Relaxed structures: NaY3S3TeSe

In NaY3S3TeSe, every Na atom was replaced by K, Cu or Ag. Each began in the structure of NaY3S3TeSe, and the atoms and the lattice relaxed within its symmetry.

CuY3S3TeSe (P-6), held on the lattice of NaY3S3TeSe, relaxed in PBEsol (VASP):
{"group": "P-6", "cell": {"a": 9.54, "c": 4.267}, "sites": [["Cu", "1b", 0, 0, 0.5], ["S", "3k", 0.0237, 0.2446, 0.5], ["Se", "1c", "1/3", "2/3", 0], ["Te", "1e", "2/3", "1/3", 0], ["Y", "3j", 0.0169, 0.3918, 0]]}
